Relaxed surfaces of Ba3RuO6 (P21/c)

Miller indices refer to the conventional cell with roughly a = 6.3 Å, b = 6.3 Å, c = 10.7 Å, beta = 124.0°. A slab's termination, or an adsorbate's site, needn't be the most stable one. Unless it was free, the lattice is the bulk crystal's, which may come from another functional.

A (010) slab with CO added as an adsorbate (24 Ba, 1 C, 49 O and 8 Ru atoms, net moment 0.5 μB), relaxed in r2SCAN with the first 40 atoms held:
82
Lattice="10.4603 0 0 3.5066 10.4396 0 0 0 28.1476" pbc="T T F"
O 3.021 2.886 6.807
O 10.03 8.058 6.791
O 9.224 2.068 7.195
O 5.764 7.251 7.191
Ba 0.055 0.038 7.771
Ba 7.083 5.25 7.761
Ba 7.318 1.25 8.432
Ru 3.512 2.475 8.399
Ba 3.881 6.422 8.445
Ru 10.497 7.706 8.404
Ba 10.4 3.731 8.517
O 4.924 3.816 8.467
Ba 6.88 8.965 8.52
O 11.85 9.103 8.472
O 2.168 1.121 8.63
O 9.204 6.305 8.638
O 4.721 1.19 8.842
O 11.75 6.481 8.895
O 2.713 3.4 9.774
O 7.704 3.37 9.826
O 4.226 8.583 9.814
O 9.645 8.618 9.753
O 9.912 1.691 10.052
O 6.435 6.911 10.052
Ba 5.247 3.794 11.142
Ba 12.23 9.014 11.142
O 9.858 4.14 11.212
O 6.381 9.36 11.212
Ba 5.23 0 11.295
Ru 8.722 2.61 11.295
Ba 1.753 5.22 11.295
Ru 5.245 7.83 11.295
O 7.586 1.08 11.378
Ba 1.737 1.426 11.449
O 4.109 6.3 11.378
Ba 8.72 6.646 11.449
O 7.532 3.528 12.539
O 4.055 8.748 12.539
O 9.74 1.914 12.765
O 6.263 7.133 12.765
O 11.37 7.014 12.742
O 4.197 1.523 12.926
O 9.334 8.842 13.017
O 2.728 3.841 13.058
Ba 3.333 6.503 14.108
Ba 7.02 9.335 14.142
Ba 6.772 1.311 14.151
Ba 10.662 4.011 14.254
O 9.161 6.364 14.265
Ru 10.449 7.843 14.283
O 11.705 9.295 14.295
O 1.829 1.596 14.373
Ru 3.47 2.631 14.396
Ba 13.936 10.351 14.425
O 5.159 3.568 14.501
Ba 6.881 5.394 14.526
O 9.036 2.121 15.334
O 11.5 6.734 15.474
O 4.166 1.346 15.775
O 2.744 3.776 15.831
O 9.508 8.775 15.761
O 3.504 8.199 16.317
O 4.89 6.14 16.412
O 6.909 7.658 16.399
O 5.501 9.69 16.564
O 10.244 3.811 16.929
O 7.039 1.525 16.967
Ru 8.662 2.628 17.014
Ba 1.567 1.871 17.118
Ba 5.158 3.423 17.138
Ba 9.236 6.361 17.109
Ru 5.182 7.888 17.076
Ba 11.756 9.426 17.155
O 7.649 4.116 17.255
Ba 8.116 9.985 17.425
Ba 2.266 5.886 17.621
O 9.458 1.538 18.164
O 11.018 7.487 18.348
O 5.107 7.804 18.753
O 3.733 1.539 19.149
O 2.991 3.658 19.218
C 3.376 2.589 19.713

A (010) slab with CO added as an adsorbate (24 Ba, 1 C, 49 O and 8 Ru atoms, net moment 0.9 μB), relaxed in r2SCAN with the first 40 atoms held:
82
Lattice="10.4603 0 0 3.5066 10.4396 0 0 0 28.1476" pbc="T T F"
O 3.021 2.886 6.807
O 10.03 8.058 6.791
O 9.224 2.068 7.195
O 5.764 7.251 7.191
Ba 0.055 0.038 7.771
Ba 7.083 5.25 7.761
Ba 7.318 1.25 8.432
Ru 3.512 2.475 8.399
Ba 3.881 6.422 8.445
Ru 10.497 7.706 8.404
Ba 10.4 3.731 8.517
O 4.924 3.816 8.467
Ba 6.88 8.965 8.52
O 11.85 9.103 8.472
O 2.168 1.121 8.63
O 9.204 6.305 8.638
O 4.721 1.19 8.842
O 11.75 6.481 8.895
O 2.713 3.4 9.774
O 7.704 3.37 9.826
O 4.226 8.583 9.814
O 9.645 8.618 9.753
O 9.912 1.691 10.052
O 6.435 6.911 10.052
Ba 5.247 3.794 11.142
Ba 12.23 9.014 11.142
O 9.858 4.14 11.212
O 6.381 9.36 11.212
Ba 5.23 0 11.295
Ru 8.722 2.61 11.295
Ba 1.753 5.22 11.295
Ru 5.245 7.83 11.295
O 7.586 1.08 11.378
Ba 1.737 1.426 11.449
O 4.109 6.3 11.378
Ba 8.72 6.646 11.449
O 7.532 3.528 12.539
O 4.055 8.748 12.539
O 9.74 1.914 12.765
O 6.263 7.133 12.765
O 4.224 1.668 12.75
O 11.387 7.025 12.752
O 9.377 8.851 13.021
O 2.649 3.86 13.073
Ba 3.341 6.521 14.08
Ba 6.809 1.35 14.151
Ba 7.108 9.352 14.232
O 1.94 1.496 14.262
Ru 3.499 2.619 14.328
Ba 10.68 4.008 14.306
O 9.166 6.368 14.265
Ru 10.456 7.843 14.301
O 11.733 9.277 14.333
O 5.103 3.652 14.387
Ba 3.505 10.365 14.435
Ba 6.876 5.388 14.548
O 9.1 2.107 15.403
O 4.36 1.296 15.485
O 11.505 6.7 15.483
O 2.736 3.669 15.789
O 9.528 8.742 15.767
O 4.834 6.143 16.435
O 6.869 7.609 16.355
O 3.489 8.211 16.354
O 5.506 9.664 16.532
O 7.065 1.541 16.97
O 10.243 3.87 16.996
Ru 8.67 2.668 17.061
Ba 9.194 6.414 17.13
Ru 5.18 7.885 17.054
Ba 1.565 1.798 17.234
Ba 5.105 3.382 17.178
O 7.644 4.147 17.238
Ba 11.74 9.435 17.151
Ba 2.212 5.792 17.561
Ba 8.143 10.249 17.628
O 9.399 1.627 18.281
O 3.66 1.815 18.405
O 11.051 7.465 18.378
O 5.17 7.829 18.736
C 11.886 6.438 20.44
O 11.355 6.946 21.303

A (010) slab with CO added as an adsorbate (24 Ba, 1 C, 49 O and 8 Ru atoms, net moment 1 μB), relaxed in r2SCAN with the first 40 atoms held:
82
Lattice="10.4603 0 0 3.5066 10.4396 0 0 0 28.1476" pbc="T T F"
O 3.021 2.886 6.807
O 10.03 8.058 6.791
O 9.224 2.068 7.195
O 5.764 7.251 7.191
Ba 0.055 0.038 7.771
Ba 7.083 5.25 7.761
Ba 7.318 1.25 8.432
Ru 3.512 2.475 8.399
Ba 3.881 6.422 8.445
Ru 10.497 7.706 8.404
Ba 10.4 3.731 8.517
O 4.924 3.816 8.467
Ba 6.88 8.965 8.52
O 11.85 9.103 8.472
O 2.168 1.121 8.63
O 9.204 6.305 8.638
O 4.721 1.19 8.842
O 11.75 6.481 8.895
O 2.713 3.4 9.774
O 7.704 3.37 9.826
O 4.226 8.583 9.814
O 9.645 8.618 9.753
O 9.912 1.691 10.052
O 6.435 6.911 10.052
Ba 5.247 3.794 11.142
Ba 12.23 9.014 11.142
O 9.858 4.14 11.212
O 6.381 9.36 11.212
Ba 5.23 0 11.295
Ru 8.722 2.61 11.295
Ba 1.753 5.22 11.295
Ru 5.245 7.83 11.295
O 7.586 1.08 11.378
Ba 1.737 1.426 11.449
O 4.109 6.3 11.378
Ba 8.72 6.646 11.449
O 7.532 3.528 12.539
O 4.055 8.748 12.539
O 9.74 1.914 12.765
O 6.263 7.133 12.765
O 11.385 7.029 12.744
O 4.227 1.667 12.75
O 9.373 8.852 13.023
O 2.642 3.854 13.065
Ba 3.345 6.513 14.082
Ba 6.811 1.348 14.153
Ba 7.105 9.353 14.233
O 1.942 1.489 14.262
Ru 3.497 2.62 14.322
Ba 10.678 4.006 14.308
O 9.169 6.368 14.261
Ru 10.458 7.843 14.297
O 11.732 9.278 14.326
O 5.096 3.664 14.379
Ba 3.503 10.364 14.437
Ba 6.882 5.387 14.547
O 9.094 2.108 15.408
O 4.362 1.302 15.488
O 11.512 6.699 15.468
O 2.728 3.672 15.779
O 9.532 8.741 15.765
O 4.841 6.144 16.441
O 6.872 7.612 16.356
O 3.498 8.21 16.353
O 5.51 9.665 16.543
O 7.063 1.537 16.983
O 10.245 3.866 17.002
Ru 8.669 2.663 17.07
Ba 9.2 6.417 17.135
Ru 5.185 7.884 17.058
Ba 1.571 1.799 17.227
Ba 5.097 3.401 17.166
Ba 11.747 9.414 17.16
O 7.644 4.144 17.256
Ba 2.198 5.783 17.566
Ba 8.164 10.278 17.616
O 9.404 1.623 18.287
O 3.663 1.838 18.419
O 11.073 7.435 18.352
O 5.177 7.823 18.744
C 4.322 5.258 20.102
O 4.866 5.306 21.084

A (010) slab with CO added as an adsorbate (24 Ba, 1 C, 49 O and 8 Ru atoms, net moment 0.8 μB), relaxed in r2SCAN with the first 40 atoms held:
82
Lattice="10.4603 0 0 3.5066 10.4396 0 0 0 28.1476" pbc="T T F"
O 3.021 2.886 6.807
O 10.03 8.058 6.791
O 9.224 2.068 7.195
O 5.764 7.251 7.191
Ba 0.055 0.038 7.771
Ba 7.083 5.25 7.761
Ba 7.318 1.25 8.432
Ru 3.512 2.475 8.399
Ba 3.881 6.422 8.445
Ru 10.497 7.706 8.404
Ba 10.4 3.731 8.517
O 4.924 3.816 8.467
Ba 6.88 8.965 8.52
O 11.85 9.103 8.472
O 2.168 1.121 8.63
O 9.204 6.305 8.638
O 4.721 1.19 8.842
O 11.75 6.481 8.895
O 2.713 3.4 9.774
O 7.704 3.37 9.826
O 4.226 8.583 9.814
O 9.645 8.618 9.753
O 9.912 1.691 10.052
O 6.435 6.911 10.052
Ba 5.247 3.794 11.142
Ba 12.23 9.014 11.142
O 9.858 4.14 11.212
O 6.381 9.36 11.212
Ba 5.23 0 11.295
Ru 8.722 2.61 11.295
Ba 1.753 5.22 11.295
Ru 5.245 7.83 11.295
O 7.586 1.08 11.378
Ba 1.737 1.426 11.449
O 4.109 6.3 11.378
Ba 8.72 6.646 11.449
O 7.532 3.528 12.539
O 4.055 8.748 12.539
O 9.74 1.914 12.765
O 6.263 7.133 12.765
O 4.318 1.692 12.803
O 11.446 7.053 12.762
O 2.599 3.782 13.068
O 9.351 8.831 13.057
Ba 3.362 6.463 14.129
Ba 6.8 1.359 14.182
O 9.256 6.293 14.238
O 2.004 1.364 14.33
Ba 7.006 5.244 14.286
Ru 10.466 7.811 14.315
Ba 7.138 9.362 14.317
Ba 10.354 0.01 14.353
Ru 3.519 2.627 14.366
O 5.002 3.848 14.43
Ba 10.772 4.006 14.421
O 11.685 9.304 14.417
O 8.379 3.151 15.426
O 4.441 1.364 15.535
O 11.588 6.73 15.48
O 2.73 3.622 15.83
O 9.479 8.57 15.856
O 4.011 8.393 16.081
O 6.538 6.64 16.619
O 6.367 9.383 16.933
O 7.114 1.401 16.962
Ba 1.873 1.486 17.1
Ru 8.704 2.508 17.086
O 10.373 3.582 17.108
Ba 9.191 6.182 17.066
Ba 11.906 8.824 17.124
Ba 5.253 3.537 17.185
Ru 5.338 7.829 17.151
O 9.677 0.991 17.252
Ba 5.105 0.015 17.807
O 4.113 6.149 17.896
O 7.979 3.546 18.307
O 3.854 2.039 18.426
O 11.006 6.926 18.445
Ba 1.763 4.89 18.479
O 4.934 7.833 19.038
C 4.214 6.685 19.094
O 3.724 6.244 20.114

A (010) slab (24 Ba, 48 O and 8 Ru atoms), relaxed in RPBE with the first 44 atoms held:
80
Lattice="10.6492 0 0 3.7032 10.498 0 0 0 28.4451" pbc="T T F"
O 9.94 1.98 11.049
O 6.467 7.229 11.049
O 4.615 1.98 11.098
O 11.791 7.229 11.098
O 2.392 3.621 11.448
O 9.569 8.87 11.448
Ba 7.078 1.437 12.419
Ba 3.605 6.686 12.419
O 2.411 1.082 12.484
O 9.587 6.331 12.484
Ba 0 0 12.648
Ru 3.588 2.624 12.648
Ba 7.176 5.249 12.648
Ru 10.764 7.873 12.648
O 4.765 4.167 12.812
O 11.941 9.416 12.812
Ba 10.747 3.812 12.877
Ba 7.274 9.061 12.877
O 4.784 1.628 13.848
O 11.96 6.877 13.848
O 2.561 3.269 14.198
O 7.886 3.269 14.247
O 4.413 8.518 14.247
O 9.737 8.518 14.198
O 10.108 1.628 14.597
O 6.635 6.877 14.597
Ba 5.422 3.812 15.569
O 10.09 4.167 15.633
Ba 12.599 9.061 15.569
O 6.617 9.416 15.633
Ba 5.325 0 15.797
Ru 8.913 2.624 15.797
Ba 1.852 5.249 15.797
Ru 5.44 7.873 15.797
O 7.736 1.082 15.961
Ba 1.754 1.437 16.026
O 4.263 6.331 15.961
Ba 8.93 6.686 16.026
O 7.717 3.621 16.997
O 4.244 8.87 16.997
O 9.94 1.98 17.347
O 6.467 7.229 17.347
O 4.615 1.98 17.396
O 11.791 7.229 17.396
O 9.333 2.299 8.033
O 5.86 7.551 8.033
O 3.134 3.297 8.429
O 10.31 8.546 8.429
Ba 5.308 0.023 8.925
Ba 12.485 5.273 8.925
Ba 5.103 4.051 9.634
Ba 12.279 9.301 9.635
Ru 8.989 2.786 9.667
O 10.289 4.222 9.664
Ru 5.515 8.035 9.667
O 6.815 9.472 9.666
O 7.604 1.338 9.84
Ba 1.981 1.566 9.813
O 4.132 6.586 9.84
Ba 9.157 6.813 9.813
O 7.726 4.02 10.191
O 4.252 9.268 10.193
O 2.401 4.02 18.254
O 9.576 9.268 18.252
O 2.279 1.338 18.605
Ba 7.305 1.566 18.632
O 9.456 6.586 18.605
Ba 3.833 6.813 18.632
Ru 3.664 2.786 18.778
Ba 10.428 4.051 18.811
O 4.964 4.222 18.781
Ru 10.84 8.035 18.778
Ba 6.954 9.301 18.811
O 12.139 9.472 18.779
Ba 10.633 0.023 19.52
Ba 7.161 5.273 19.521
O 8.458 3.297 20.016
O 4.986 8.546 20.016
O 4.009 2.299 20.412
O 11.185 7.551 20.412

A (010) slab with N added as an adsorbate (24 Ba, 1 N, 48 O and 8 Ru atoms, net moment 0.2 μB), relaxed in RPBE with the first 58 atoms held:
81
Lattice="10.6492 0 0 3.7032 10.498 0 0 0 28.4451" pbc="T T F"
O 9.333 2.299 6.783
O 5.86 7.551 6.783
O 3.134 3.297 7.179
O 10.31 8.546 7.179
Ba 5.308 0.023 7.675
Ba 12.485 5.273 7.675
Ru 8.989 2.786 8.417
Ba 5.103 4.051 8.384
O 10.289 4.222 8.414
Ru 5.515 8.035 8.417
Ba 12.279 9.301 8.385
O 6.815 9.472 8.416
O 7.604 1.338 8.59
Ba 1.981 1.566 8.563
O 4.132 6.586 8.59
Ba 9.157 6.813 8.563
O 7.726 4.02 8.941
O 4.252 9.268 8.943
O 4.615 1.98 9.848
O 9.94 1.98 9.799
O 6.467 7.229 9.799
O 11.791 7.229 9.848
O 2.392 3.621 10.198
O 9.569 8.87 10.198
O 2.411 1.082 11.234
Ba 7.078 1.437 11.169
O 9.587 6.331 11.234
Ba 3.605 6.686 11.169
Ba 0 0 11.398
Ru 3.588 2.624 11.398
Ba 7.176 5.249 11.398
Ru 10.764 7.873 11.398
Ba 10.747 3.812 11.627
O 4.765 4.167 11.562
Ba 7.274 9.061 11.627
O 11.941 9.416 11.562
O 4.784 1.628 12.598
O 11.96 6.877 12.598
O 2.561 3.269 12.948
O 9.737 8.518 12.948
O 7.886 3.269 12.997
O 4.413 8.518 12.997
O 10.108 1.628 13.347
O 6.635 6.877 13.347
Ba 5.422 3.812 14.319
Ba 12.599 9.061 14.319
O 10.09 4.167 14.383
O 6.617 9.416 14.383
Ba 5.325 0 14.547
Ru 8.913 2.624 14.547
Ba 1.852 5.249 14.547
Ru 5.44 7.873 14.547
O 7.736 1.082 14.711
O 4.263 6.331 14.711
Ba 1.754 1.437 14.776
Ba 8.93 6.686 14.776
O 7.717 3.621 15.747
O 4.244 8.87 15.747
O 9.994 1.896 16.106
O 6.463 7.206 16.082
O 4.802 1.889 16.261
O 9.782 8.792 16.372
O 2.606 3.591 16.51
O 11.913 6.577 16.944
Ba 10.512 4.05 17.396
Ba 4.112 6.626 17.382
Ba 7.41 1.676 17.45
O 12.118 9.216 17.53
Ru 3.653 2.498 17.616
O 9.273 6.439 17.572
Ru 10.763 7.859 17.63
O 2.421 1.129 17.68
Ba 7.251 8.986 17.735
Ba 3.726 10.252 18.064
O 5.182 4.031 18.367
O 5.166 8.378 18.759
O 8.722 3.336 18.928
O 5.039 1.916 19.183
Ba 7.607 5.304 19.2
N 4.482 3.164 19.265
O 10.382 8.103 19.321

A (010) slab with N added as an adsorbate (24 Ba, 1 N, 48 O and 8 Ru atoms, net moment 1 μB), relaxed in RPBE with the first 58 atoms held:
81
Lattice="10.6492 0 0 3.7032 10.498 0 0 0 28.4451" pbc="T T F"
O 9.333 2.299 6.783
O 5.86 7.551 6.783
O 3.134 3.297 7.179
O 10.31 8.546 7.179
Ba 5.308 0.023 7.675
Ba 12.485 5.273 7.675
Ru 8.989 2.786 8.417
Ba 5.103 4.051 8.384
O 10.289 4.222 8.414
Ru 5.515 8.035 8.417
Ba 12.279 9.301 8.385
O 6.815 9.472 8.416
O 7.604 1.338 8.59
Ba 1.981 1.566 8.563
O 4.132 6.586 8.59
Ba 9.157 6.813 8.563
O 7.726 4.02 8.941
O 4.252 9.268 8.943
O 4.615 1.98 9.848
O 9.94 1.98 9.799
O 6.467 7.229 9.799
O 11.791 7.229 9.848
O 2.392 3.621 10.198
O 9.569 8.87 10.198
O 2.411 1.082 11.234
Ba 7.078 1.437 11.169
O 9.587 6.331 11.234
Ba 3.605 6.686 11.169
Ba 0 0 11.398
Ru 3.588 2.624 11.398
Ba 7.176 5.249 11.398
Ru 10.764 7.873 11.398
Ba 10.747 3.812 11.627
O 4.765 4.167 11.562
Ba 7.274 9.061 11.627
O 11.941 9.416 11.562
O 4.784 1.628 12.598
O 11.96 6.877 12.598
O 2.561 3.269 12.948
O 9.737 8.518 12.948
O 7.886 3.269 12.997
O 4.413 8.518 12.997
O 10.108 1.628 13.347
O 6.635 6.877 13.347
Ba 5.422 3.812 14.319
Ba 12.599 9.061 14.319
O 10.09 4.167 14.383
O 6.617 9.416 14.383
Ba 5.325 0 14.547
Ru 8.913 2.624 14.547
Ba 1.852 5.249 14.547
Ru 5.44 7.873 14.547
O 7.736 1.082 14.711
O 4.263 6.331 14.711
Ba 1.754 1.437 14.776
Ba 8.93 6.686 14.776
O 7.717 3.621 15.747
O 4.244 8.87 15.747
O 9.98 1.942 16.047
O 4.731 1.983 16.055
O 6.468 7.201 16.096
O 10.049 8.708 16.229
O 2.655 3.514 16.354
O 12.04 6.45 17.126
Ba 7.434 1.31 17.41
O 9.419 6.344 17.433
Ba 4.055 6.886 17.426
Ru 3.714 2.266 17.589
Ba 10.829 3.896 17.609
Ru 10.86 7.783 17.602
O 12.288 9.09 17.613
O 2.251 1.114 17.67
Ba 7.43 5.009 18.136
Ba 7.451 9.132 18.115
Ba 3.778 10.367 18.328
O 4.932 1.01 18.397
O 8.699 3.107 18.685
N 3.694 3.455 18.931
O 5.217 8.566 18.857
O 10.271 8.147 19.21
O 4.332 4.46 19.279
